Relaxed structures: Fm-3m Pt(111) on Fm-3m Ag(111)

13 cells of Pt(111) on 12 of Ag(111), with [3-41] along [1-21]; the film is strained by −0.3% and −0.3% in the plane and +0.6% along its normal. The learned potential PET-MAD placed the film on the substrate, for up to three pairs of terminations. DFT then relaxed up to 6 Å on each side of the interface, with the rest of the substrate held and the rest of the film rigid, and the same atoms of each slab alone.

The interface (Ag60Pt78), relaxed in r2SCAN+rVV10:
138
Lattice="0 10.0004 0 -8.6606 -5.0002 0 0 0 38.4" pbc="T T F"
Ag -8.659 -3.334 7.555
Ag -7.216 -0.834 7.555
Ag -4.329 -0.834 7.555
Ag -8.659 1.666 7.555
Ag -5.772 1.666 7.555
Ag -2.886 1.666 7.555
Ag -7.216 4.166 7.555
Ag -4.329 4.166 7.555
Ag -1.442 4.166 7.555
Ag -5.772 6.666 7.555
Ag -2.886 6.666 7.555
Ag -1.442 9.166 7.555
Ag -7.216 -2.504 9.914
Ag -8.659 -0.004 9.914
Ag -5.773 -0.004 9.914
Ag -2.886 -0.004 9.914
Ag -7.216 2.496 9.914
Ag -4.329 2.496 9.914
Ag -1.442 2.496 9.914
Ag -8.659 4.996 9.914
Ag -5.773 4.996 9.914
Ag -2.886 4.996 9.914
Ag -4.329 7.497 9.914
Ag -1.442 7.496 9.914
Ag -7.217 -4.167 12.263
Ag -5.774 -1.667 12.263
Ag -2.887 -1.667 12.263
Ag -7.217 0.833 12.263
Ag -4.33 0.833 12.263
Ag -1.443 0.833 12.263
Ag -5.774 3.333 12.263
Ag -2.887 3.333 12.263
Ag 0 3.334 12.263
Ag -4.33 5.834 12.263
Ag -1.443 5.834 12.263
Ag 0 8.334 12.263
Ag -8.627 -3.332 14.605
Ag -4.328 -0.82 14.625
Ag -1.439 -0.831 14.582
Ag -5.757 1.661 14.634
Ag -2.861 1.686 14.599
Ag -7.191 4.136 14.593
Ag -4.314 4.159 14.616
Ag -1.439 4.172 14.622
Ag -5.757 6.65 14.631
Ag -0.005 6.65 14.609
Ag -2.901 6.665 14.604
Ag -7.204 -0.84 14.652
Ag -2.829 0.121 16.915
Ag -1.31 2.509 16.946
Ag -8.593 4.935 16.868
Ag -1.54 7.534 16.899
Ag -7.108 -2.561 16.989
Ag -4.336 -2.409 16.967
Ag -5.78 0.045 17.002
Ag -7.301 2.399 16.951
Ag -4.266 2.514 16.973
Ag -5.755 4.885 16.97
Ag -2.922 5.037 16.982
Ag -0.04 4.957 16.981
Pt -8.291 -2.101 19.38
Pt -5.572 -1.383 19.36
Pt -7.528 0.607 19.363
Pt -4.899 1.319 19.382
Pt -2.292 2.069 19.405
Pt -6.877 3.333 19.422
Pt -4.236 4.037 19.35
Pt -1.554 4.794 19.377
Pt -6.261 5.994 19.394
Pt -3.525 6.684 19.387
Pt -2.899 -0.655 19.455
Pt -0.273 0.205 19.486
Pt -0.844 7.5 19.463
Pt -7.802 -3.651 21.72
Pt -5.122 -2.895 21.689
Pt -7.138 -0.98 21.67
Pt -4.491 -0.216 21.7
Pt -1.835 0.553 21.743
Pt -6.475 1.724 21.694
Pt -3.831 2.485 21.697
Pt -1.155 3.235 21.697
Pt -8.459 3.649 21.749
Pt -5.795 4.433 21.706
Pt -3.129 5.162 21.693
Pt -0.459 5.923 21.704
Pt -2.46 7.846 21.734
Pt -6.723 -2.529 23.963
Pt -4.068 -1.765 23.969
Pt -6.076 0.157 23.958
Pt -3.416 0.928 23.975
Pt -0.735 1.694 23.977
Pt -8.067 2.074 23.973
Pt -5.406 2.853 23.969
Pt -2.737 3.612 23.967
Pt -0.068 4.377 23.961
Pt -7.388 4.78 23.983
Pt -4.723 5.546 23.967
Pt -2.065 6.299 23.974
Pt -1.404 9.002 23.989
Pt -8.314 -2.166 26.223
Pt -5.649 -1.397 26.223
Pt -2.984 -0.628 26.223
Pt -0.319 0.142 26.223
Pt -7.648 0.526 26.223
Pt -4.983 1.296 26.223
Pt -2.318 2.065 26.223
Pt -6.981 3.219 26.223
Pt -4.317 3.988 26.223
Pt -1.652 4.757 26.223
Pt -6.315 5.911 26.223
Pt -3.65 6.68 26.223
Pt -0.986 7.45 26.223
Pt -7.872 -3.706 28.485
Pt -5.207 -2.936 28.485
Pt -7.205 -1.013 28.485
Pt -4.54 -0.244 28.485
Pt -1.876 0.525 28.485
Pt -6.539 1.679 28.485
Pt -3.874 2.448 28.485
Pt -1.21 3.218 28.485
Pt -8.538 3.602 28.485
Pt -5.873 4.372 28.485
Pt -3.208 5.141 28.485
Pt -0.543 5.91 28.485
Pt -2.542 7.833 28.485
Pt -6.766 -2.551 30.787
Pt -4.101 -1.782 30.787
Pt -6.099 0.141 30.787
Pt -3.434 0.91 30.787
Pt -0.77 1.679 30.787
Pt -8.098 2.064 30.787
Pt -5.433 2.833 30.787
Pt -2.768 3.603 30.787
Pt -0.103 4.372 30.787
Pt -7.432 4.756 30.787
Pt -4.767 5.526 30.787
Pt -2.102 6.295 30.787
Pt -1.436 8.988 30.787

The strained slab of Fm-3m Pt(111) alone (Pt78), relaxed in r2SCAN+rVV10:
78
Lattice="0 10.0004 0 -8.6606 -5.0002 0 0 0 25.6" pbc="T T F"
Pt -8.242 -2.122 7.136
Pt -5.578 -1.353 7.136
Pt -2.913 -0.584 7.137
Pt -0.248 0.185 7.137
Pt -7.576 0.57 7.136
Pt -4.911 1.339 7.136
Pt -2.247 2.109 7.136
Pt -6.91 3.263 7.137
Pt -4.245 4.032 7.136
Pt -1.58 4.801 7.136
Pt -6.244 5.955 7.136
Pt -3.579 6.724 7.136
Pt -0.914 7.493 7.137
Pt -7.804 -3.66 9.429
Pt -5.139 -2.89 9.429
Pt -7.138 -0.968 9.429
Pt -4.473 -0.198 9.429
Pt -1.808 0.571 9.429
Pt -6.472 1.725 9.429
Pt -3.807 2.494 9.428
Pt -1.142 3.263 9.428
Pt -8.47 3.648 9.429
Pt -5.806 4.418 9.429
Pt -3.141 5.187 9.428
Pt -0.476 5.956 9.428
Pt -2.474 7.879 9.429
Pt -6.686 -2.505 11.681
Pt -4.021 -1.736 11.681
Pt -6.02 0.188 11.681
Pt -3.355 0.957 11.681
Pt -0.69 1.726 11.681
Pt -8.019 2.11 11.681
Pt -5.354 2.88 11.681
Pt -2.689 3.649 11.681
Pt -0.024 4.418 11.681
Pt -7.352 4.803 11.681
Pt -4.688 5.572 11.681
Pt -2.023 6.342 11.681
Pt -1.356 9.034 11.681
Pt -8.24 -2.129 13.931
Pt -5.575 -1.36 13.931
Pt -2.911 -0.59 13.931
Pt -0.246 0.179 13.931
Pt -7.574 0.564 13.931
Pt -4.909 1.333 13.931
Pt -2.244 2.102 13.931
Pt -6.908 3.256 13.931
Pt -4.243 4.025 13.931
Pt -1.578 4.795 13.931
Pt -6.242 5.948 13.931
Pt -3.577 6.718 13.931
Pt -0.912 7.487 13.931
Pt -7.798 -3.668 16.193
Pt -5.133 -2.899 16.193
Pt -7.132 -0.976 16.193
Pt -4.467 -0.207 16.193
Pt -1.802 0.562 16.193
Pt -6.465 1.716 16.193
Pt -3.801 2.486 16.193
Pt -1.136 3.255 16.193
Pt -8.464 3.639 16.193
Pt -5.799 4.409 16.193
Pt -3.134 5.178 16.193
Pt -0.47 5.947 16.193
Pt -2.468 7.87 16.193
Pt -6.692 -2.514 18.494
Pt -4.027 -1.745 18.494
Pt -6.026 0.178 18.494
Pt -3.361 0.947 18.494
Pt -0.696 1.717 18.494
Pt -8.024 2.101 18.494
Pt -5.359 2.871 18.494
Pt -2.695 3.64 18.494
Pt -0.03 4.409 18.494
Pt -7.358 4.794 18.494
Pt -4.693 5.563 18.494
Pt -2.029 6.332 18.494
Pt -1.362 9.025 18.494
